Relaxed structures: Fe13Si3

In Fe13Si3, one Fe atom in 26 (site 3 of 4) was replaced by Cr, Mn or Os. All runs used one cell of 32 atoms, in which the atoms and the lattice relaxed.

Cr substituting for Fe (site 3 of 4) in Fe13Si3 (Pm-3m), 1 in 26, spin-polarized, relaxed in PBEsol (our DFT code) (doubtful):
{"group": "I4/mmm", "cell": {"a": 7.835, "c": 11.048}, "sites": [["Cr", "2b", 0, 0, 0.5], ["Fe", "2a", 0, 0, 0], ["Fe", "4c", 0, 0.5, 0], ["Fe", "4e", 0, 0, 0.2498], ["Fe", "8f", 0.25, 0.25, 0.25], ["Fe", "16n", 0, 0.2487, 0.3764], ["Fe", "16n", 0, 0.2508, 0.1254], ["Si", "4d", 0, 0.5, 0.25], ["Si", "8h", 0.2487, 0.2487, 0]]}

Cr substituting for Fe (site 3 of 4) in Fe13Si3 (Pm-3m), 1 in 26, spin-polarized, relaxed in r2SCAN (VASP) (doubtful):
{"group": "I4/mmm", "cell": {"a": 8.035, "c": 11.265}, "sites": [["Cr", "2b", 0, 0, 0.5], ["Fe", "2a", 0, 0, 0], ["Fe", "4c", 0, 0.5, 0], ["Fe", "4e", 0, 0, 0.2504], ["Fe", "8f", 0.25, 0.25, 0.25], ["Fe", "16n", 0, 0.2483, 0.125], ["Fe", "16n", 0, 0.2493, 0.3745], ["Si", "4d", 0, 0.5, 0.25], ["Si", "8h", 0.2476, 0.2476, 0.5]]}

Mn substituting for Fe (site 3 of 4) in Fe13Si3 (Pm-3m), 1 in 26, spin-polarized, relaxed in PBEsol (our DFT code):
{"group": "I4/mmm", "cell": {"a": 7.818, "c": 11.102}, "sites": [["Fe", "2a", 0, 0, 0], ["Fe", "4c", 0, 0.5, 0], ["Fe", "4e", 0, 0, 0.2494], ["Fe", "8f", 0.25, 0.25, 0.25], ["Fe", "16n", 0, 0.2493, 0.3752], ["Fe", "16n", 0, 0.2505, 0.1248], ["Mn", "2b", 0, 0, 0.5], ["Si", "4d", 0, 0.5, 0.25], ["Si", "8h", 0.2491, 0.2491, 0.5]]}

Mn substituting for Fe (site 3 of 4) in Fe13Si3 (Pm-3m), 1 in 26, spin-polarized, relaxed in r2SCAN (VASP) (doubtful):
{"group": "I4/mmm", "cell": {"a": 7.988, "c": 11.449}, "sites": [["Fe", "2a", 0, 0, 0], ["Fe", "4c", 0, 0.5, 0], ["Fe", "4e", 0, 0, 0.2511], ["Fe", "8f", 0.25, 0.25, 0.25], ["Fe", "16n", 0, 0.2482, 0.1246], ["Fe", "16n", 0, 0.2522, 0.3728], ["Mn", "2b", 0, 0, 0.5], ["Si", "4d", 0, 0.5, 0.25], ["Si", "8h", 0.2456, 0.2456, 0.5]]}

Os substituting for Fe (site 3 of 4) in Fe13Si3 (Pm-3m), 1 in 26, spin-polarized, relaxed in PBEsol (our DFT code):
{"group": "I4/mmm", "cell": {"a": 7.907, "c": 11.011}, "sites": [["Fe", "2a", 0, 0, 0], ["Fe", "4c", 0, 0.5, 0], ["Fe", "4e", 0, 0, 0.2507], ["Fe", "8f", 0.25, 0.25, 0.25], ["Fe", "16n", 0, 0.25, 0.1252], ["Fe", "16n", 0, 0.2539, 0.3744], ["Os", "2b", 0, 0, 0.5], ["Si", "4d", 0, 0.5, 0.25], ["Si", "8h", 0.248, 0.248, 0]]}

Os substituting for Fe (site 3 of 4) in Fe13Si3 (Pm-3m), 1 in 26, spin-polarized, relaxed in r2SCAN (VASP) (doubtful):
{"group": "I4/mmm", "cell": {"a": 7.983, "c": 11.585}, "sites": [["Fe", "2a", 0, 0, 0], ["Fe", "4c", 0, 0.5, 0], ["Fe", "4e", 0, 0, 0.2503], ["Fe", "8f", 0.25, 0.25, 0.25], ["Fe", "16n", 0, 0.2479, 0.1245], ["Fe", "16n", 0, 0.2549, 0.3718], ["Os", "2b", 0, 0, 0.5], ["Si", "4d", 0, 0.5, 0.25], ["Si", "8h", 0.2466, 0.2466, 0.5]]}
